Relaxed structures from a DFT study of cyclo[C(CH(CH3)2)CH2CH2CH(CH3)CH2CH2] adsorbed on Ru(0001)

They can include metastable forms and reference structures, such as a clean host or a free molecule. Learned potentials proposed many of the starting structures, and made any amorphous part.

A slab (C10H19Ru100), relaxed in rev-vdW-DF2 with the first 50 atoms held:
129
Lattice="13.5531 0 0 -6.7765 11.7373 0 0 0 25" pbc="T T F"
Ru 0 1.565 6
Ru 2.711 1.565 6
Ru 5.421 1.565 6
Ru 8.132 1.565 6
Ru 10.842 1.565 6
Ru -1.355 3.912 6
Ru 1.355 3.912 6
Ru 4.066 3.912 6
Ru 6.777 3.912 6
Ru 9.487 3.912 6
Ru -2.711 6.26 6
Ru 0 6.26 6
Ru 2.711 6.26 6
Ru 5.421 6.26 6
Ru 8.132 6.26 6
Ru -4.066 8.607 6
Ru -1.355 8.607 6
Ru 1.355 8.607 6
Ru 4.066 8.607 6
Ru 6.776 8.607 6
Ru -5.421 10.955 6
Ru -2.711 10.955 6
Ru 0 10.955 6
Ru 2.711 10.955 6
Ru 5.421 10.955 6
Ru 1.355 0.782 8.138
Ru 4.066 0.782 8.138
Ru 6.777 0.782 8.138
Ru 9.487 0.782 8.138
Ru 12.198 0.782 8.138
Ru 0 3.13 8.138
Ru 2.711 3.13 8.138
Ru 5.421 3.13 8.138
Ru 8.132 3.13 8.138
Ru 10.843 3.13 8.138
Ru -1.355 5.477 8.138
Ru 1.355 5.477 8.138
Ru 4.066 5.477 8.138
Ru 6.777 5.477 8.138
Ru 9.487 5.477 8.138
Ru -2.711 7.825 8.138
Ru 0 7.825 8.138
Ru 2.711 7.825 8.138
Ru 5.421 7.825 8.138
Ru 8.132 7.825 8.138
Ru -4.066 10.172 8.138
Ru -1.355 10.172 8.138
Ru 1.355 10.172 8.138
Ru 4.066 10.172 8.138
Ru 6.777 10.172 8.138
Ru -0.004 1.567 10.277
Ru 2.708 1.567 10.277
Ru 5.424 1.568 10.277
Ru 8.132 1.563 10.268
Ru 10.839 1.565 10.274
Ru -1.356 3.912 10.271
Ru 1.352 3.908 10.277
Ru 4.064 3.903 10.273
Ru 6.776 3.915 10.268
Ru 9.488 3.915 10.274
Ru -2.712 6.259 10.275
Ru -0.002 6.263 10.282
Ru 2.705 6.275 10.282
Ru 5.426 6.261 10.273
Ru 8.132 6.259 10.275
Ru -4.068 8.607 10.275
Ru -1.356 8.607 10.277
Ru 1.363 8.599 10.28
Ru 4.053 8.597 10.271
Ru 6.775 8.608 10.287
Ru -5.425 10.953 10.277
Ru -2.714 10.953 10.275
Ru -0.013 10.961 10.275
Ru 2.71 10.962 10.268
Ru 5.422 10.956 10.288
Ru 1.351 0.781 12.341
Ru 4.067 0.782 12.339
Ru 6.763 0.801 12.333
Ru 9.495 0.816 12.327
Ru 12.202 0.794 12.343
Ru -0.007 3.126 12.34
Ru 2.708 3.097 12.334
Ru 5.434 3.116 12.333
Ru 8.129 3.128 12.34
Ru 10.843 3.131 12.342
Ru -1.366 5.475 12.338
Ru 1.331 5.471 12.347
Ru 4.081 5.46 12.325
Ru 6.804 5.469 12.331
Ru 9.488 5.477 12.342
Ru -2.705 7.824 12.345
Ru -0.031 7.815 12.336
Ru 5.454 7.821 12.343
Ru 8.139 7.824 12.345
Ru -4.067 10.17 12.341
Ru -1.382 10.176 12.333
Ru 1.331 10.187 12.338
Ru 4.077 10.186 12.339
Ru 6.795 10.181 12.342
Ru 2.73 7.827 12.441
H 4.004 5.21 14.223
H 1.034 9.869 14.239
H 3.815 10 14.27
H 1.512 5.477 14.435
H 5.128 7.556 14.536
C 2.966 7.995 14.683
H 1.92 11.345 14.9
H 0.8 7.808 14.992
C 3.105 9.506 15.024
C 1.784 10.26 15
H 2.702 3.327 15.056
C 4.228 7.251 15.141
C 4.134 5.738 15.221
C 1.741 7.417 15.422
C 1.668 5.9 15.473
H 5.079 5.313 15.599
H 1.208 10.082 15.926
C 2.932 5.257 16.034
H 0.773 5.574 16.029
C 2.843 3.735 16.075
H 4.498 7.577 16.166
H 4.885 9.603 16.331
C 3.817 9.859 16.348
H 3.761 3.286 16.485
H 1.76 7.771 16.478
H 3.742 10.943 16.521
H 1.989 3.4 16.682
H 3.067 5.637 17.069
H 3.343 9.346 17.2

A slab (C10H19Ru100), relaxed in rev-vdW-DF2 with the first 50 atoms held:
129
Lattice="13.5531 0 0 -6.7765 11.7373 0 0 0 25" pbc="T T F"
Ru 0 1.565 6
Ru 2.711 1.565 6
Ru 5.421 1.565 6
Ru 8.132 1.565 6
Ru 10.842 1.565 6
Ru -1.355 3.912 6
Ru 1.355 3.912 6
Ru 4.066 3.912 6
Ru 6.777 3.912 6
Ru 9.487 3.912 6
Ru -2.711 6.26 6
Ru 0 6.26 6
Ru 2.711 6.26 6
Ru 5.421 6.26 6
Ru 8.132 6.26 6
Ru -4.066 8.607 6
Ru -1.355 8.607 6
Ru 1.355 8.607 6
Ru 4.066 8.607 6
Ru 6.776 8.607 6
Ru -5.421 10.955 6
Ru -2.711 10.955 6
Ru 0 10.955 6
Ru 2.711 10.955 6
Ru 5.421 10.955 6
Ru 1.355 0.782 8.138
Ru 4.066 0.782 8.138
Ru 6.777 0.782 8.138
Ru 9.487 0.782 8.138
Ru 12.198 0.782 8.138
Ru 0 3.13 8.138
Ru 2.711 3.13 8.138
Ru 5.421 3.13 8.138
Ru 8.132 3.13 8.138
Ru 10.843 3.13 8.138
Ru -1.355 5.477 8.138
Ru 1.355 5.477 8.138
Ru 4.066 5.477 8.138
Ru 6.777 5.477 8.138
Ru 9.487 5.477 8.138
Ru -2.711 7.825 8.138
Ru 0 7.825 8.138
Ru 2.711 7.825 8.138
Ru 5.421 7.825 8.138
Ru 8.132 7.825 8.138
Ru -4.066 10.172 8.138
Ru -1.355 10.172 8.138
Ru 1.355 10.172 8.138
Ru 4.066 10.172 8.138
Ru 6.777 10.172 8.138
Ru -0.012 1.558 10.269
Ru 2.713 1.568 10.286
Ru 5.422 1.562 10.28
Ru 8.123 1.568 10.28
Ru 10.852 1.563 10.273
Ru -1.362 3.919 10.272
Ru 1.357 3.916 10.286
Ru 4.06 3.91 10.277
Ru 6.776 3.915 10.275
Ru 9.483 3.914 10.278
Ru -2.711 6.263 10.274
Ru 0 6.262 10.27
Ru 2.707 6.263 10.278
Ru 5.421 6.26 10.275
Ru 8.131 6.262 10.272
Ru -4.066 8.608 10.275
Ru -1.356 8.608 10.275
Ru 1.355 8.612 10.275
Ru 4.064 8.602 10.28
Ru 6.776 8.606 10.281
Ru -5.42 10.949 10.271
Ru -2.71 10.956 10.27
Ru 0.002 10.956 10.272
Ru 2.707 10.953 10.283
Ru 5.421 10.966 10.27
Ru 1.378 0.771 12.338
Ru 4.079 0.78 12.342
Ru 6.764 0.784 12.341
Ru 2.736 3.144 12.34
Ru 5.42 3.13 12.342
Ru 8.114 3.144 12.335
Ru 0.001 3.153 12.34
Ru 10.818 3.171 12.321
Ru -1.361 5.502 12.334
Ru 1.358 5.492 12.342
Ru 4.065 5.478 12.341
Ru 6.778 5.478 12.34
Ru 9.489 5.477 12.343
Ru -2.712 7.825 12.34
Ru 0.002 7.827 12.342
Ru 2.708 7.821 12.341
Ru 5.422 7.81 12.337
Ru 8.131 7.827 12.344
Ru 4.068 10.147 12.342
Ru 6.792 10.135 12.325
Ru -4.045 10.157 12.335
Ru -1.354 10.174 12.343
Ru 1.338 10.157 12.337
Ru 9.476 0.792 12.356
Ru 12.212 0.792 12.412
H 9.511 0.351 14.322
H 1.12 0.743 14.286
H -0.06 2.918 14.274
H 4.375 10.158 14.491
C 12.503 0.971 14.609
H 11.751 3.044 14.75
H 7.048 10.945 14.717
C 0.286 0.294 14.929
C -0.881 2.461 14.931
H 9.94 2.005 14.989
C 9.971 0.926 15.184
C 11.362 0.371 15.482
C 4.525 10.585 15.516
H 1.735 2.439 15.886
H 5.439 10.113 15.904
H 9.264 0.709 16.002
H 3.672 10.237 16.117
C 0.83 0.554 16.346
C -0.332 2.78 16.337
H -0.195 3.871 16.427
H 1.799 0.042 16.462
H 11.583 0.681 16.526
C 0.988 2.054 16.611
H 0.143 0.11 17.09
H -1.082 2.495 17.097
C 1.501 2.33 18.022
H 2.465 1.832 18.198
H 1.64 3.408 18.189
H 0.787 1.961 18.776

A slab (C10H19Ru100), relaxed in rev-vdW-DF2 with the first 50 atoms held:
129
Lattice="13.5531 0 0 -6.7765 11.7373 0 0 0 25" pbc="T T F"
Ru 0 1.565 6
Ru 2.711 1.565 6
Ru 5.421 1.565 6
Ru 8.132 1.565 6
Ru 10.842 1.565 6
Ru -1.355 3.912 6
Ru 1.355 3.912 6
Ru 4.066 3.912 6
Ru 6.777 3.912 6
Ru 9.487 3.912 6
Ru -2.711 6.26 6
Ru 0 6.26 6
Ru 2.711 6.26 6
Ru 5.421 6.26 6
Ru 8.132 6.26 6
Ru -4.066 8.607 6
Ru -1.355 8.607 6
Ru 1.355 8.607 6
Ru 4.066 8.607 6
Ru 6.776 8.607 6
Ru -5.421 10.955 6
Ru -2.711 10.955 6
Ru 0 10.955 6
Ru 2.711 10.955 6
Ru 5.421 10.955 6
Ru 1.355 0.782 8.138
Ru 4.066 0.782 8.138
Ru 6.777 0.782 8.138
Ru 9.487 0.782 8.138
Ru 12.198 0.782 8.138
Ru 0 3.13 8.138
Ru 2.711 3.13 8.138
Ru 5.421 3.13 8.138
Ru 8.132 3.13 8.138
Ru 10.843 3.13 8.138
Ru -1.355 5.477 8.138
Ru 1.355 5.477 8.138
Ru 4.066 5.477 8.138
Ru 6.777 5.477 8.138
Ru 9.487 5.477 8.138
Ru -2.711 7.825 8.138
Ru 0 7.825 8.138
Ru 2.711 7.825 8.138
Ru 5.421 7.825 8.138
Ru 8.132 7.825 8.138
Ru -4.066 10.172 8.138
Ru -1.355 10.172 8.138
Ru 1.355 10.172 8.138
Ru 4.066 10.172 8.138
Ru 6.777 10.172 8.138
Ru 0.001 1.558 10.271
Ru 2.712 1.567 10.27
Ru 5.423 1.565 10.274
Ru 8.128 1.565 10.283
Ru 10.844 1.578 10.274
Ru -1.368 3.907 10.269
Ru 1.358 3.914 10.286
Ru 4.065 3.91 10.277
Ru 6.769 3.916 10.279
Ru 9.495 3.91 10.27
Ru -2.716 6.266 10.271
Ru 0 6.263 10.287
Ru 2.706 6.257 10.277
Ru 5.419 6.261 10.274
Ru 8.129 6.263 10.28
Ru -4.066 8.61 10.274
Ru -1.356 8.609 10.271
Ru 1.353 8.612 10.279
Ru 4.067 8.608 10.276
Ru 6.777 8.608 10.272
Ru 2.708 10.948 10.281
Ru -5.42 10.955 10.274
Ru -2.712 10.956 10.275
Ru 0.001 10.959 10.272
Ru 5.42 10.954 10.278
Ru 12.222 0.745 12.322
Ru 1.375 0.767 12.334
Ru 4.068 0.784 12.342
Ru 6.754 0.777 12.337
Ru 0.021 3.119 12.337
Ru 2.725 3.125 12.342
Ru 5.417 3.131 12.342
Ru 8.111 3.146 12.341
Ru -1.357 5.504 12.338
Ru 1.378 5.491 12.342
Ru 4.067 5.477 12.342
Ru 6.762 5.486 12.336
Ru 9.463 5.511 12.325
Ru -2.714 7.849 12.335
Ru 0.002 7.841 12.341
Ru 2.71 7.826 12.341
Ru 5.423 7.826 12.34
Ru 8.134 7.824 12.343
Ru -4.066 10.173 12.341
Ru -1.352 10.174 12.343
Ru 1.349 10.162 12.34
Ru 4.07 10.151 12.335
Ru 6.776 10.175 12.343
Ru 9.491 0.769 12.356
Ru 10.861 3.14 12.417
H 9.123 1.006 14.317
H -0.208 3.172 14.297
H -1.486 5.278 14.318
H 8.266 3.374 14.478
C 11.164 3.289 14.616
H 12.585 1.599 14.737
H 10.32 5.325 14.737
C -1.016 2.685 14.943
H 10.773 0.555 14.98
C -2.293 4.782 14.955
H 0.659 5.158 14.995
C 9.853 1.119 15.177
C 10.066 2.601 15.477
C 8.716 3.31 15.502
H 8.763 4.343 15.872
H 9.314 0.612 15.995
H 7.99 2.753 16.114
C 0.69 5.183 16.099
C -0.503 2.948 16.375
H 1.649 4.734 16.4
C -1.841 5.089 16.396
H 0.699 6.243 16.394
H 0.509 2.522 16.474
H 10.432 2.635 16.524
H -1.785 6.182 16.532
C -0.488 4.442 16.742
H -1.144 2.394 17.082
H -2.619 4.724 17.09
H -0.358 4.512 17.837

A slab (C10H19Ru100), relaxed in rev-vdW-DF2 with the first 50 atoms held:
129
Lattice="13.5531 0 0 -6.7765 11.7373 0 0 0 25" pbc="T T F"
Ru 0 1.565 6
Ru 2.711 1.565 6
Ru 5.421 1.565 6
Ru 8.132 1.565 6
Ru 10.842 1.565 6
Ru -1.355 3.912 6
Ru 1.355 3.912 6
Ru 4.066 3.912 6
Ru 6.777 3.912 6
Ru 9.487 3.912 6
Ru -2.711 6.26 6
Ru 0 6.26 6
Ru 2.711 6.26 6
Ru 5.421 6.26 6
Ru 8.132 6.26 6
Ru -4.066 8.607 6
Ru -1.355 8.607 6
Ru 1.355 8.607 6
Ru 4.066 8.607 6
Ru 6.776 8.607 6
Ru -5.421 10.955 6
Ru -2.711 10.955 6
Ru 0 10.955 6
Ru 2.711 10.955 6
Ru 5.421 10.955 6
Ru 1.355 0.782 8.138
Ru 4.066 0.782 8.138
Ru 6.777 0.782 8.138
Ru 9.487 0.782 8.138
Ru 12.198 0.782 8.138
Ru 0 3.13 8.138
Ru 2.711 3.13 8.138
Ru 5.421 3.13 8.138
Ru 8.132 3.13 8.138
Ru 10.843 3.13 8.138
Ru -1.355 5.477 8.138
Ru 1.355 5.477 8.138
Ru 4.066 5.477 8.138
Ru 6.777 5.477 8.138
Ru 9.487 5.477 8.138
Ru -2.711 7.825 8.138
Ru 0 7.825 8.138
Ru 2.711 7.825 8.138
Ru 5.421 7.825 8.138
Ru 8.132 7.825 8.138
Ru -4.066 10.172 8.138
Ru -1.355 10.172 8.138
Ru 1.355 10.172 8.138
Ru 4.066 10.172 8.138
Ru 6.777 10.172 8.138
Ru -0.001 1.565 10.274
Ru 2.705 1.564 10.268
Ru 5.422 1.565 10.262
Ru 8.134 1.564 10.285
Ru 10.842 1.565 10.268
Ru -1.354 3.913 10.271
Ru 1.352 3.913 10.269
Ru 4.071 3.917 10.273
Ru 6.773 3.929 10.279
Ru 9.478 3.92 10.286
Ru 5.438 6.25 10.283
Ru -2.706 6.256 10.28
Ru 0 6.258 10.273
Ru 2.703 6.265 10.26
Ru 8.118 6.26 10.275
Ru -4.071 8.611 10.279
Ru -1.354 8.606 10.279
Ru 1.35 8.611 10.27
Ru 4.066 8.605 10.279
Ru 6.773 8.603 10.273
Ru -5.417 10.959 10.268
Ru -2.714 10.953 10.272
Ru -0.001 10.956 10.274
Ru 2.712 10.956 10.277
Ru 5.42 10.958 10.273
Ru 1.357 0.781 12.337
Ru 4.065 0.793 12.336
Ru 6.768 0.764 12.329
Ru 9.497 0.772 12.34
Ru 12.196 0.783 12.341
Ru 0 3.134 12.339
Ru 2.703 3.119 12.338
Ru 5.387 3.074 12.334
Ru 10.872 3.118 12.329
Ru -1.335 5.467 12.338
Ru 1.371 5.472 12.337
Ru 4.006 5.503 12.344
Ru 9.526 5.462 12.336
Ru -2.683 7.835 12.336
Ru 0.005 7.822 12.339
Ru 2.704 7.831 12.335
Ru 5.405 7.84 12.341
Ru 8.098 7.847 12.332
Ru -4.06 10.191 12.334
Ru -1.351 10.183 12.336
Ru 1.358 10.174 12.34
Ru 4.074 10.162 12.34
Ru 6.766 10.193 12.326
Ru 8.148 3.105 12.359
Ru 6.869 5.522 12.728
H 5.348 4.691 13.265
H -3.515 7.799 14.304
H 8.597 3.422 14.374
H 9.702 5.347 14.456
H 7.863 8.956 14.531
H 7.033 2.667 14.915
C 6.929 4.835 14.866
C 7.639 6.087 14.859
C 7.692 3.538 15.036
H 5.959 7.453 15.102
C 9.136 6.015 15.168
H -3.517 10.112 15.178
C -3.661 7.327 15.321
H 5.074 3.821 15.375
H 4.923 5.588 15.39
C 6.952 7.268 15.546
C 5.604 4.756 15.61
C 7.756 8.558 15.573
H -2.648 7.133 15.709
H 8.139 3.468 16.05
H 9.239 5.459 16.125
H 7.199 9.336 16.121
C -4.396 8.376 16.151
C -3.623 9.692 16.196
H 6.761 6.965 16.599
H -2.609 9.553 16.6
H 5.81 4.762 16.699
H -4.144 10.441 16.811
H -4.497 7.983 17.185
